Relaxed point defects in Li2HgIn2S5 (Cm)

Each is one defect in a periodic cell, named by the atoms that it adds and removes. Nearby atoms may have rearranged, and its site needn't be the most stable one. Unless it was free, the lattice is the bulk crystal's, which may come from another functional.

One S vacancy (Hg5In10Li10S24, charge +2), loosely relaxed in r2SCAN:
49
Lattice="-1.5098 8.0284 5.5564 9.0062 2.0071 5.4405 3.0195 4.0142 -11.1129" pbc="T T T"
In 4.187 5.99 -7.742
S 1.934 6.078 -6.809
In 7.99 6.07 -6.679
S 5.708 6.043 -5.806
Li 1.524 4.054 -5.558
Li 11.925 6.264 -5.427
S 9.652 5.999 -4.896
Li 5.291 4.041 -4.51
Li 5.295 8.024 -4.509
S 3.037 4.028 -3.637
S 3.056 8.045 -3.602
S 3.023 12.012 -3.616
Hg 9.349 7.922 -3.238
S 6.845 4.053 -2.632
S 6.83 8.022 -2.591
S 6.756 12.042 -2.562
In 2.678 2.046 -2.216
In 2.652 6.013 -2.2
In 2.62 10.019 -2.163
S 0.419 1.927 -1.277
S 0.397 5.99 -1.255
S 0.386 10.044 -1.186
In 6.454 6.01 -1.125
In 6.463 9.989 -1.108
S 4.238 1.94 -0.291
S 4.172 6.011 -0.22
S 4.186 10.07 -0.236
Li 10.429 9.78 0.151
S 8.192 6.056 0.598
S 8.147 10.096 0.652
Li 3.852 3.933 0.971
Li 3.834 8.071 1.007
S 1.546 3.945 1.845
S 1.512 8.063 1.848
Hg 7.951 4.127 2.199
Hg 7.953 8.052 2.194
Hg 7.895 12.048 2.315
S 5.38 4 2.919
S 5.378 8.006 2.94
In 1.809 6.008 3.027
In 4.997 10.068 4.32
In 5.138 5.987 4.391
S 2.771 6.006 5.245
Li 9.016 5.987 5.358
Li 8.982 9.987 5.371
S 6.668 10.097 6.151
S 6.719 5.961 6.256
Li 2.232 8.012 6.58
Hg 5.82 8.064 7.224

One S vacancy (Hg5In10Li10S24, charge -2), relaxed in r2SCAN:
49
Lattice="-1.5098 8.0284 5.5564 9.0062 2.0071 5.4405 3.0195 4.0142 -11.1129" pbc="T T T"
In 4.268 5.967 -7.786
In 8.424 5.96 -6.955
S 2.027 5.99 -6.789
S 6.03 5.881 -6.03
Li 1.532 3.956 -5.607
Li 1.543 12.007 -5.537
S 9.765 6.185 -4.851
Li 5.374 3.947 -4.589
Li 5.394 7.828 -4.597
S 3.047 7.951 -3.65
S 3.064 3.956 -3.625
S 3.084 11.962 -3.629
Hg 9.364 8.183 -3.24
S 6.848 7.894 -2.664
S 6.882 3.99 -2.621
In 2.659 1.981 -2.152
In 2.654 5.969 -2.209
In 2.648 9.953 -2.169
In 6.304 10.347 -1.69
S 10.824 12.006 -1.365
S 0.386 5.971 -1.263
S 0.391 2.025 -1.223
In 6.528 6.001 -1.172
S 4.215 5.945 -0.263
S 4.234 1.931 -0.19
S 4.126 9.911 -0.232
Li 10.436 10.008 -0.107
S 8.014 10.053 0.418
S 8.218 6.11 0.609
Li 3.833 3.997 1.118
Li 3.796 7.955 1.083
S 1.515 3.992 1.904
S 1.497 7.997 1.971
Hg 7.996 12.022 1.98
Hg 8.008 4.085 2.121
Hg 7.967 8.263 2.148
S 5.45 4.205 2.979
S 5.36 8.035 2.999
In 1.02 5.971 3.355
S 9.346 11.986 4.095
In 5.029 10.063 4.414
In 5.007 6.082 4.542
S 2.64 5.928 5.279
Li 8.999 10.008 5.426
Li 8.814 6.032 5.539
S 6.688 10.038 6.194
S 6.469 6.347 6.497
Li 2.324 7.876 6.657
Hg 5.643 8.492 8.238

One S vacancy (Hg5In10Li10S24, charge -1, atomic moments summing to 0.6 μB), loosely relaxed in r2SCAN:
49
Lattice="-1.5098 8.0284 5.5564 9.0062 2.0071 5.4405 3.0195 4.0142 -11.1129" pbc="T T T"
In 4.156 6.048 -7.854
S 1.9 6.034 -6.882
In 7.988 6.007 -6.777
S 5.69 5.999 -5.876
S 9.66 6.033 -4.954
Li 5.317 8.031 -4.553
Li 5.305 4.007 -4.532
S 3.022 4.03 -3.681
S 3.003 8.056 -3.702
S 3.006 12.02 -3.698
Hg 9.475 8.188 -3.499
S 6.858 3.998 -2.6
S 6.88 8.024 -2.633
S 6.901 12.051 -2.631
In 2.659 1.997 -2.267
In 2.629 6.034 -2.271
In 2.627 10.042 -2.236
S 0.395 1.97 -1.314
S 0.402 6.025 -1.272
S 0.379 10.035 -1.272
In 6.505 6.032 -1.176
In 6.483 10.068 -1.223
S 4.189 2.035 -0.295
S 4.194 6.042 -0.329
S 4.192 10.026 -0.303
Li 10.485 6.042 -0.161
Li 10.431 9.979 -0.137
S 8.161 6.004 0.629
S 8.135 10.021 0.615
Li 3.78 4.048 1.046
Li 3.78 8.021 1.032
S 1.502 4.029 1.872
S 1.523 8.047 1.867
Hg 7.949 3.852 2.083
Hg 7.864 7.999 2.232
Hg 7.902 12.063 2.18
S 5.371 4.032 2.945
S 5.325 8.026 2.944
In 0.908 6.049 3.388
In 5.002 6.017 4.463
In 5.017 10.014 4.458
S 2.694 6.011 5.278
Li 8.947 2.026 5.406
Li 8.961 5.987 5.402
Li 8.939 10.039 5.444
S 6.676 6.207 6.22
S 6.643 9.834 6.245
Li 2.316 8.016 6.574
Hg 6.922 7.95 8.654

One S vacancy (Hg5In10Li10S24), relaxed in r2SCAN:
49
Lattice="-1.5098 8.0284 5.5564 9.0062 2.0071 5.4405 3.0195 4.0142 -11.1129" pbc="T T T"
In 4.188 6.024 -7.819
S 1.918 6.037 -6.889
In 8.065 5.992 -6.769
S 5.759 5.99 -5.884
Li 11.981 6.174 -5.536
S 9.684 6.014 -4.911
Li 5.287 8.005 -4.561
Li 5.318 4.015 -4.514
S 3.103 12.017 -3.66
S 3.029 4.021 -3.646
S 3.016 8.023 -3.65
Hg 9.44 8.155 -3.46
S 6.859 4.006 -2.575
S 6.868 8.035 -2.638
S 7.169 12.038 -2.605
In 2.65 2.004 -2.228
In 2.617 6.008 -2.213
In 2.659 10.033 -2.216
S 0.379 1.958 -1.304
S 0.378 6.018 -1.227
In 6.485 6.046 -1.165
S 0.417 10.059 -1.247
In 6.547 10.065 -1.2
S 4.186 2.007 -0.26
S 4.19 6.041 -0.282
S 4.249 10.059 -0.306
Li 10.505 6.055 -0.139
Li 10.422 9.833 0.009
S 8.165 6.051 0.623
S 8.141 10.026 0.673
Li 3.776 4.031 1.036
Li 3.793 8.053 1.023
S 1.473 3.985 1.83
S 1.512 8.052 1.876
Hg 7.908 3.973 2.115
Hg 7.896 12.052 2.249
Hg 7.851 7.993 2.276
S 5.337 4.033 2.948
S 5.296 8.031 2.961
In 0.863 6.013 3.178
In 4.834 6.018 4.409
In 4.997 10.022 4.466
S 2.455 5.998 5.172
Li 8.877 5.968 5.378
Li 8.947 10.069 5.427
S 6.535 6.154 6.18
S 6.65 9.932 6.254
Li 2.404 7.995 6.622
Hg 7.08 8.024 8.255

One S vacancy (Hg5In10Li10S24, charge +1, atomic moments summing to 0.5 μB), loosely relaxed in r2SCAN:
49
Lattice="-1.5098 8.0284 5.5564 9.0062 2.0071 5.4405 3.0195 4.0142 -11.1129" pbc="T T T"
Li 2.998 4.165 -10.949
In 4.202 6.027 -7.801
S 1.96 6.048 -6.8
In 8.021 6.035 -6.7
S 5.729 6.019 -5.834
Li 1.523 4.031 -5.555
Li 1.47 7.851 -5.386
S 9.704 6.005 -4.921
Li 5.304 4.023 -4.528
Li 5.323 8.026 -4.525
S 3.04 4.024 -3.645
S 3.059 8.039 -3.621
S 3.064 12.013 -3.629
Hg 9.395 7.935 -3.243
S 6.875 4.049 -2.642
S 6.862 8.022 -2.601
S 6.903 12.044 -2.591
In 2.686 1.998 -2.254
In 2.649 6.013 -2.213
In 2.659 10.026 -2.181
S 0.443 1.956 -1.248
S 0.407 6.009 -1.227
S 0.414 10.04 -1.217
In 6.481 6.012 -1.137
In 6.499 10.022 -1.145
S 4.216 2.005 -0.28
S 4.195 6.025 -0.258
S 4.219 10.032 -0.245
Li 0.036 3.986 -0.012
Li 0.024 8.02 0.003
S 8.193 6.048 0.617
S 8.179 10.057 0.637
Li 3.772 4.014 1.008
Li 3.807 8.021 1.06
S 1.52 4.023 1.92
S 1.533 8.014 1.914
Hg 7.942 8.041 2.235
Hg 7.9 4.161 2.297
Hg 7.934 12.039 2.263
S 5.347 3.994 2.913
S 5.378 8.035 2.962
In 0.986 6.028 3.38
In 4.974 10.087 4.347
In 4.932 5.993 4.351
S 2.677 6.021 5.291
S 6.671 5.878 6.14
S 6.673 10.166 6.167
Li 2.305 8.031 6.597
Hg 6.042 8.017 7.139

One S vacancy (Hg5In10Li10S24, charge +2), relaxed in HSE06:
49
Lattice="-1.5098 8.0284 5.5564 9.0062 2.0071 5.4405 3.0195 4.0142 -11.1129" pbc="T T T"
In 4.18 5.981 -7.748
S 1.932 6.079 -6.818
In 7.995 6.073 -6.68
S 5.71 6.041 -5.818
Li 1.526 4.051 -5.557
Li 11.924 6.283 -5.417
S 9.648 6.011 -4.891
Li 5.299 4.04 -4.506
Li 5.3 8.018 -4.503
S 3.044 4.021 -3.626
S 3.06 8.04 -3.593
S 3.03 12.015 -3.611
Hg 9.345 7.943 -3.253
S 6.853 4.05 -2.615
S 6.841 8.022 -2.579
S 6.757 12.037 -2.545
In 2.674 2.038 -2.213
In 2.65 6.013 -2.203
In 2.618 10.022 -2.174
S 0.417 1.928 -1.288
S 0.398 5.989 -1.269
S 0.388 10.042 -1.196
In 6.449 6.014 -1.119
In 6.462 9.987 -1.102
S 4.233 1.948 -0.3
S 4.17 6.01 -0.232
S 4.181 10.069 -0.248
Li 10.43 9.765 0.16
S 8.183 6.055 0.602
S 8.147 10.09 0.654
Li 3.858 3.937 0.978
Li 3.842 8.07 1.007
S 1.546 3.94 1.854
S 1.516 8.063 1.853
Hg 7.949 4.116 2.184
Hg 7.946 8.054 2.187
Hg 7.894 12.05 2.303
S 5.389 4.007 2.935
S 5.387 8.009 2.946
In 1.82 6.009 3.036
In 4.991 10.057 4.325
In 5.126 5.996 4.388
S 2.775 6.003 5.247
Li 9.011 5.989 5.357
Li 8.983 9.984 5.368
S 6.658 10.085 6.147
S 6.699 5.978 6.247
Li 2.237 8.017 6.579
Hg 5.817 8.065 7.237

One S vacancy (Hg5In10Li10S24, charge +1, atomic moments summing to 0.5 μB), relaxed in HSE06:
49
Lattice="-1.5098 8.0284 5.5564 9.0062 2.0071 5.4405 3.0195 4.0142 -11.1129" pbc="T T T"
Li 2.989 4.194 -10.93
In 4.197 6.031 -7.799
S 1.95 6.048 -6.821
In 8.019 6.052 -6.696
S 5.734 6.014 -5.844
Li 1.53 4.033 -5.554
Li 1.471 7.818 -5.366
S 9.694 6.008 -4.915
Li 5.312 4.023 -4.521
Li 5.328 8.022 -4.525
S 3.049 4.024 -3.632
S 3.067 8.035 -3.611
S 3.066 12.016 -3.618
Hg 9.386 7.957 -3.27
S 6.884 4.049 -2.622
S 6.871 8.015 -2.59
S 6.881 12.04 -2.562
In 2.678 2 -2.251
In 2.653 6.012 -2.21
In 2.655 10.026 -2.186
S 0.431 1.952 -1.265
S 0.408 6.008 -1.25
S 0.413 10.043 -1.229
In 6.477 6.014 -1.128
In 6.5 10.004 -1.133
S 4.216 2.005 -0.288
S 4.197 6.024 -0.262
S 4.222 10.036 -0.26
Li 0.039 3.986 -0.023
Li 0.03 8.018 -0.005
S 8.187 6.047 0.625
S 8.179 10.06 0.643
Li 3.779 4.011 1.015
Li 3.812 8.024 1.06
S 1.521 4.013 1.918
S 1.537 8.025 1.915
Hg 7.934 8.043 2.224
Hg 7.901 4.142 2.269
Hg 7.93 12.041 2.259
S 5.36 4.003 2.924
S 5.384 8.033 2.97
In 1.039 6.027 3.357
In 4.935 5.997 4.354
In 4.974 10.079 4.352
S 2.685 6.019 5.291
S 6.662 5.907 6.142
S 6.665 10.141 6.163
Li 2.302 8.029 6.595
Hg 5.999 8.022 7.165

One S vacancy (Hg5In10Li10S24), relaxed in HSE06:
49
Lattice="-1.5098 8.0284 5.5564 9.0062 2.0071 5.4405 3.0195 4.0142 -11.1129" pbc="T T T"
In 4.188 6.02 -7.823
S 1.922 6.034 -6.895
In 8.051 5.982 -6.768
S 5.746 5.995 -5.886
Li 11.977 6.198 -5.526
S 9.673 6.019 -4.92
Li 5.297 8.015 -4.557
Li 5.326 4.014 -4.509
S 3.107 12.018 -3.657
S 3.036 4.018 -3.636
S 3.027 8.025 -3.642
Hg 9.437 8.151 -3.467
S 6.87 4.001 -2.561
S 6.874 8.041 -2.622
S 7.178 12.038 -2.598
In 2.648 2 -2.232
In 2.617 6.011 -2.221
In 2.657 10.035 -2.222
S 0.379 1.966 -1.314
S 0.417 10.057 -1.255
S 0.381 6.017 -1.238
In 6.481 6.045 -1.164
In 6.537 10.075 -1.198
S 4.178 2.007 -0.267
S 4.184 6.037 -0.289
S 4.239 10.054 -0.311
Li 10.506 6.052 -0.137
Li 10.421 9.809 0.026
S 8.155 6.048 0.624
S 8.134 10.027 0.67
Li 3.783 4.028 1.046
Li 3.797 8.048 1.03
S 1.477 3.993 1.846
S 1.514 8.043 1.885
Hg 7.904 3.973 2.106
Hg 7.895 12.058 2.237
Hg 7.844 7.996 2.266
S 5.342 4.03 2.968
S 5.305 8.027 2.972
In 0.871 6.015 3.181
In 4.836 6.019 4.416
In 4.988 10.017 4.469
S 2.46 6.002 5.158
Li 8.881 5.972 5.382
Li 8.95 10.065 5.426
S 6.533 6.145 6.18
S 6.643 9.943 6.247
Li 2.409 7.994 6.621
Hg 7.087 8.03 8.234

One S vacancy (Hg5In10Li10S24, charge -1, atomic moments summing to 0.6 μB), relaxed in HSE06:
49
Lattice="-1.5098 8.0284 5.5564 9.0062 2.0071 5.4405 3.0195 4.0142 -11.1129" pbc="T T T"
In 4.16 6.039 -7.854
S 1.904 6.029 -6.89
In 7.972 5.998 -6.775
S 5.678 6.007 -5.872
S 9.641 6.031 -4.959
Li 5.311 4.006 -4.528
Li 5.324 8.038 -4.542
S 3.027 4.029 -3.676
S 3.009 8.057 -3.691
S 3.008 12.019 -3.697
Hg 9.474 8.179 -3.504
S 6.865 3.999 -2.588
S 6.89 8.035 -2.617
S 6.89 12.047 -2.624
In 2.662 1.996 -2.273
In 2.63 6.033 -2.276
In 2.629 10.046 -2.241
S 0.4 1.976 -1.325
S 0.402 6.025 -1.286
S 0.382 10.032 -1.284
In 6.501 6.037 -1.177
In 6.468 10.074 -1.219
S 4.186 2.035 -0.302
S 4.19 6.038 -0.332
S 4.18 10.02 -0.304
Li 10.485 6.038 -0.163
Li 10.428 9.959 -0.125
S 8.15 6.006 0.628
S 8.121 10.028 0.612
Li 3.785 8.016 1.04
Li 3.789 4.044 1.053
S 1.513 4.02 1.883
S 1.529 8.045 1.876
Hg 7.943 3.861 2.08
Hg 7.859 8.004 2.218
Hg 7.895 12.065 2.174
S 5.377 4.028 2.963
S 5.341 8.023 2.952
In 0.934 6.044 3.38
In 5.001 6.019 4.462
In 5.007 10.011 4.454
S 2.695 6.013 5.275
Li 8.938 2.049 5.415
Li 8.971 5.99 5.403
Li 8.945 10.037 5.443
S 6.677 6.191 6.215
S 6.637 9.857 6.23
Li 2.318 8.017 6.574
Hg 6.929 7.959 8.665

One S vacancy (Hg5In10Li10S24, charge -2), relaxed in HSE06:
49
Lattice="-1.5098 8.0284 5.5564 9.0062 2.0071 5.4405 3.0195 4.0142 -11.1129" pbc="T T T"
In 4.155 6.074 -7.857
S 1.9 6.023 -6.863
In 7.92 6.023 -6.757
S 5.637 6.025 -5.829
S 9.649 6.04 -4.99
Li 5.31 4.002 -4.53
Li 5.357 8.071 -4.525
S 3.031 4.052 -3.691
S 3.018 8.082 -3.697
S 2.925 12.029 -3.7
Hg 9.52 8.191 -3.51
S 6.625 12.088 -2.65
S 6.87 4 -2.592
S 6.921 8.035 -2.602
In 2.679 1.978 -2.329
In 2.652 6.056 -2.291
In 2.623 10.062 -2.235
S 0.434 1.959 -1.327
S 0.428 6.018 -1.303
S 0.366 10.016 -1.291
In 6.525 6.035 -1.169
In 6.456 10.096 -1.242
S 4.182 2.063 -0.332
S 4.207 6.034 -0.342
S 4.173 10.008 -0.297
Li 10.479 6.027 -0.165
Li 10.443 10.037 -0.189
Li 0.095 3.974 0.003
S 8.155 5.974 0.648
S 8.113 10.03 0.595
Li 3.765 4.051 1.081
Li 3.799 8.006 1.05
S 1.573 8.058 1.845
S 1.534 4.076 1.972
Hg 7.952 3.789 2.109
Hg 7.907 12.085 2.144
Hg 7.884 8.018 2.195
S 5.402 4.027 2.966
S 5.376 8.028 2.95
In 0.818 6.159 3.653
In 5.11 6.025 4.493
In 5.011 10.006 4.456
S 2.877 6.021 5.377
Li 8.969 10.015 5.466
S 6.82 6.175 6.2
S 6.642 9.827 6.216
Li 2.214 8.027 6.503
Hg 6.653 7.785 8.856
Li 7.47 9.932 10.831
